Relaxed surfaces of NiCo3Si3Al (Pm)

Miller indices refer to the conventional cell with roughly a = 5.3 Å, b = 2.9 Å, c = 6.0 Å, beta = 90.2°. A slab's termination, or an adsorbate's site, needn't be the most stable one. Unless it was free, the lattice is the bulk crystal's, which may come from another functional.

A (101) slab (6 Al, 18 Co, 6 Ni and 18 Si atoms, net moment 10.2 μB), relaxed in r2SCAN with the first 16 atoms held:
48
Lattice="2.9015 0 0 0 16.1163 0 0 0 25.079" pbc="T T F"
Al 1.451 2.775 11.037
Al 1.451 10.833 11.037
Si 1.451 6.274 11.498
Si 1.451 14.332 11.498
Co 1.451 0.448 11.779
Ni 0 4.543 11.767
Co 1.451 8.506 11.779
Ni 0 12.601 11.767
Co 0 6.819 13.205
Co 0 14.877 13.205
Co 1.451 2.794 13.405
Co 1.451 10.852 13.405
Si 0 1.022 13.518
Si 0 9.08 13.518
Si 0 4.535 14.042
Si 0 12.593 14.042
Al 0 6.64 7.261
Al 0 14.698 7.261
Si 1.451 2.554 7.509
Si 1.451 10.612 7.509
Ni 0 0.87 7.773
Co 1.451 4.786 7.841
Ni 0 8.928 7.773
Co 1.451 12.845 7.841
Co 0 3.152 9.183
Co 0 11.21 9.183
Co 1.451 7.174 9.307
Co 1.451 15.232 9.307
Si 0 5.376 9.545
Si 0 13.434 9.545
Si 0 0.871 10.008
Si 0 8.929 10.008
Al 1.451 6.412 15.083
Al 1.451 14.47 15.083
Si 1.451 1.878 15.546
Si 1.451 9.936 15.546
Ni 0 0.132 15.739
Ni 0 8.19 15.739
Co 1.451 4.096 15.803
Co 1.451 12.154 15.803
Co 0 2.458 17.188
Co 0 10.516 17.188
Si 0 4.779 17.46
Co 1.451 6.589 17.45
Si 0 12.837 17.46
Co 1.451 14.647 17.45
Si 0 0.313 17.981
Si 0 8.371 17.981

A (011) slab (5 Al, 15 Co, 5 Ni and 15 Si atoms, net moment 6.6 μB), relaxed in r2SCAN with the first 12 atoms held:
40
Lattice="5.4355 0 0 0.0226 6.6373 0 0 0 26.0841" pbc="T T F"
Si 1.019 2.363 11.24
Si 1.735 5.693 11.245
Si 4.4 1.08 12.229
Al 3.762 4.416 12.237
Co 2.65 2.397 12.869
Co 0.094 5.833 12.927
Ni 0.055 3.045 13.184
Co 2.749 6.414 13.209
Si 1.019 1.095 13.849
Si 1.735 4.425 13.855
Al 3.762 3.147 14.847
Si 4.423 6.449 14.839
Al 3.726 0.364 7.127
Si 4.388 3.621 7.351
Co 2.68 4.954 7.728
Co 0.032 1.722 7.876
Ni 5.424 5.586 7.959
Co 2.766 2.294 8.115
Si 1.671 0.308 8.534
Si 1.065 3.657 8.529
Si 4.397 2.353 9.72
Al 3.758 5.7 9.654
Co 0.077 0.454 10.343
Co 2.635 3.687 10.266
Ni 0.057 4.31 10.539
Co 2.714 1.04 10.57
Co 2.646 1.12 15.525
Co 0.082 4.572 15.557
Ni 0.047 1.761 15.775
Co 2.754 5.136 15.821
Si 1.728 3.151 16.384
Si 1.03 6.444 16.439
Al 3.831 1.856 17.501
Si 4.376 5.165 17.543
Co 0.156 3.27 18.058
Co 2.61 6.499 18.068
Co 2.724 3.844 18.293
Ni 0.029 0.443 18.387
Si 1.721 1.841 18.705
Si 1.029 5.134 18.844

A (10-1) slab (3 Al, 9 Co, 3 Ni and 9 Si atoms, net moment 5 μB), relaxed in r2SCAN with the first 10 atoms held:
24
Lattice="2.9015 0 0 0 8.0886 0 0 0 25.0254" pbc="T T F"
Si 0 3.192 9.992
Si 1.451 1.273 11.021
Al 1.451 5.827 11.506
Co 1.451 3.471 11.746
Co 0 7.714 11.724
Co 1.451 1.203 13.27
Ni 0 5.265 13.335
Si 0 2.999 13.539
Si 0 7.613 14.004
Si 1.451 5.694 15.033
Si 1.451 5.088 7.096
Al 1.451 1.503 7.438
Co 0 3.408 7.701
Co 1.451 7.18 7.862
Ni 0 0.881 9.284
Co 1.451 4.857 9.318
Si 0 6.685 9.527
Al 1.451 2.147 15.562
Co 0 4.055 15.648
Co 1.451 7.87 15.778
Ni 0 1.432 17.312
Co 1.451 5.47 17.351
Si 0 7.255 17.465
Si 0 3.651 17.844
